Relaxed crystal structures

Zr7NbN8 (Fm-3m), relaxed in r2SCAN:
{"group": "Fm-3m", "cell": {"a": 9.128}, "sites": [["Zr", "4a", 0, 0, 0], ["Zr", "24d", 0, 0.25, 0.25], ["Nb", "4b", 0.5, 0.5, 0.5], ["N", "8c", 0.25, 0.25, 0.25], ["N", "24e", 0.2489, 0, 0]]}

Zr7TaN8 (Fm-3m), relaxed in r2SCAN:
{"group": "Fm-3m", "cell": {"a": 9.118}, "sites": [["Zr", "4a", 0, 0, 0], ["Zr", "24d", 0, 0.25, 0.25], ["Ta", "4b", 0.5, 0.5, 0.5], ["N", "8c", 0.25, 0.25, 0.25], ["N", "24e", 0.2551, 0, 0]]}

Hf7NbN8 (Fm-3m), relaxed in r2SCAN:
{"group": "Fm-3m", "cell": {"a": 9.029}, "sites": [["Hf", "4a", 0, 0, 0], ["Hf", "24d", 0, 0.25, 0.25], ["Nb", "4b", 0.5, 0.5, 0.5], ["N", "8c", 0.25, 0.25, 0.25], ["N", "24e", 0.2451, 0, 0]]}

HfZr7N8 (Fm-3m), relaxed in r2SCAN:
{"group": "Fm-3m", "cell": {"a": 9.157}, "sites": [["Zr", "4a", 0, 0, 0], ["Zr", "24d", 0, 0.25, 0.25], ["Hf", "4b", 0.5, 0.5, 0.5], ["N", "8c", 0.25, 0.25, 0.25], ["N", "24e", 0.2534, 0, 0]]}
